Relaxed structures: Fm-3m Ca(111) on P63/mmc BaAgP(0001)

8 cells of Ca(111) on 6 of BaAgP(0001), with [10-1] along [1-100]; the film is strained by −1.1% and −1.1% in the plane and +0.3% along its normal. The learned potential PET-MAD placed the film on the substrate, for up to three pairs of terminations. DFT then relaxed up to 6 Å on each side of the interface, with the rest of the substrate held and the rest of the film rigid, and the same atoms of each slab alone.

The interface (Ag30Ba30Ca32P30), relaxed in r2SCAN+rVV10:
122
Lattice="0 7.7661 0 -13.4512 0 0 0 0 48" pbc="T T F"
Ba -8.97 0.079 6.629
Ba -4.486 0.079 6.629
Ba -0.002 0.079 6.629
Ag -8.97 5.013 8.273
Ag -4.486 5.013 8.273
Ag -0.002 5.013 8.273
P -11.21 6.474 8.323
P -6.726 6.474 8.323
P -2.243 6.474 8.323
Ag -11.209 1.42 8.531
Ag -6.725 1.42 8.531
Ag -2.241 1.42 8.531
P -8.968 2.541 8.672
P -4.484 2.541 8.672
P -0.001 2.541 8.672
Ba -11.211 3.928 10.664
Ba -6.728 3.928 10.664
Ba -2.244 3.928 10.664
Ba -8.97 7.725 10.692
Ba -4.487 7.725 10.692
Ba -0.003 7.725 10.692
P -11.209 1.294 12.897
P -6.726 1.294 12.897
P -2.242 1.294 12.897
Ag -8.967 2.589 12.897
Ag -4.484 2.589 12.897
Ag 0 2.589 12.897
P -8.967 5.177 12.897
P -4.484 5.177 12.897
P 0 5.177 12.897
Ag -11.209 6.472 12.897
Ag -6.726 6.472 12.897
Ag -2.242 6.472 12.897
Ba -8.967 0 15.113
Ba -4.484 0 15.113
Ba 0 0 15.113
Ba -11.209 3.883 15.113
Ba -6.726 3.883 15.113
Ba -2.242 3.883 15.113
Ag -11.209 1.294 17.329
Ag -6.726 1.294 17.329
Ag -2.242 1.294 17.329
P -8.967 2.589 17.329
P -4.484 2.589 17.329
P 0 2.589 17.329
Ag -8.967 5.177 17.329
Ag -4.484 5.177 17.329
Ag 0 5.177 17.329
P -11.209 6.472 17.329
P -6.726 6.472 17.329
P -2.242 6.472 17.329
Ba -8.967 0 19.546
Ba -4.484 0 19.546
Ba 0 0 19.546
Ba -11.209 3.883 19.546
Ba -6.726 3.883 19.546
Ba -2.242 3.883 19.546
P -11.209 1.294 21.762
P -6.726 1.294 21.762
P -2.242 1.294 21.762
Ag -8.967 2.589 21.762
Ag -4.484 2.589 21.762
Ag 0 2.589 21.762
P -8.967 5.177 21.762
P -4.484 5.177 21.762
P 0 5.177 21.762
Ag -11.209 6.472 21.762
Ag -6.726 6.472 21.762
Ag -2.242 6.472 21.762
Ba -8.969 0.055 24.042
Ba -4.485 0.052 24.039
Ba -0.002 0.052 24.039
Ba -11.212 3.841 23.998
Ba -6.728 3.842 23.998
Ba -2.244 3.842 23.998
P -11.212 6.442 26.009
P -6.729 6.442 26.012
P -2.245 6.441 26.012
Ag -8.97 5.281 26.162
Ag -4.488 5.282 26.165
Ag -0.003 5.282 26.164
P -8.971 2.607 26.295
P -4.487 2.609 26.282
P -0.004 2.608 26.281
Ag -11.214 1.159 26.399
Ag -6.719 1.16 26.399
Ag -2.242 1.161 26.393
Ba -11.212 3.965 28.135
Ba -6.733 3.965 28.137
Ba -2.245 3.964 28.136
Ca -12.396 0.181 31.572
Ca -5.656 0.181 31.564
Ca -9.014 2.153 31.777
Ca -9.016 5.97 31.79
Ca -2.298 6.001 31.93
Ca -2.299 2.123 31.968
Ca -12.422 4.063 32.053
Ca -5.596 4.064 32.056
Ca -10.198 0.181 34.934
Ca -3.495 0.177 35.002
Ca -6.809 2.095 35.005
Ca -6.81 6.032 35.01
Ca -0.079 6.039 35.041
Ca -0.076 2.091 35.051
Ca -10.127 4.064 35.06
Ca -3.405 4.065 35.116
Ca -7.922 0.181 38.226
Ca -1.196 0.181 38.226
Ca -11.284 2.123 38.226
Ca -4.559 2.123 38.226
Ca -7.922 4.064 38.226
Ca -1.196 4.064 38.226
Ca -11.284 6.006 38.226
Ca -4.559 6.006 38.226
Ca -12.409 0.184 41.381
Ca -5.683 0.184 41.381
Ca -9.046 2.126 41.381
Ca -2.321 2.126 41.381
Ca -12.409 4.067 41.381
Ca -5.683 4.067 41.381
Ca -9.046 6.008 41.381
Ca -2.321 6.008 41.381

The strained slab of Fm-3m Ca(111) alone (Ca32), relaxed in r2SCAN+rVV10:
32
Lattice="0 7.7661 0 -13.4512 0 0 0 0 23.04" pbc="T T F"
Ca -12.409 0.189 6.776
Ca -5.683 0.19 6.775
Ca -9.046 2.13 6.776
Ca -2.32 2.131 6.774
Ca -12.405 4.073 6.781
Ca -5.683 4.073 6.782
Ca -9.045 6.015 6.776
Ca -2.319 6.014 6.774
Ca -10.173 0.188 9.91
Ca -3.448 0.189 9.909
Ca -6.807 2.129 9.911
Ca -0.083 2.129 9.91
Ca -10.168 4.072 9.913
Ca -3.442 4.072 9.913
Ca -6.808 6.015 9.912
Ca -0.083 6.014 9.911
Ca -7.93 0.184 13.111
Ca -1.204 0.184 13.111
Ca -11.292 2.126 13.111
Ca -4.567 2.126 13.111
Ca -7.93 4.067 13.111
Ca -1.204 4.067 13.111
Ca -11.292 6.009 13.111
Ca -4.567 6.009 13.111
Ca -12.417 0.187 16.266
Ca -5.691 0.187 16.266
Ca -9.054 2.129 16.266
Ca -2.329 2.129 16.266
Ca -12.417 4.07 16.266
Ca -5.691 4.07 16.266
Ca -9.054 6.012 16.266
Ca -2.329 6.012 16.266
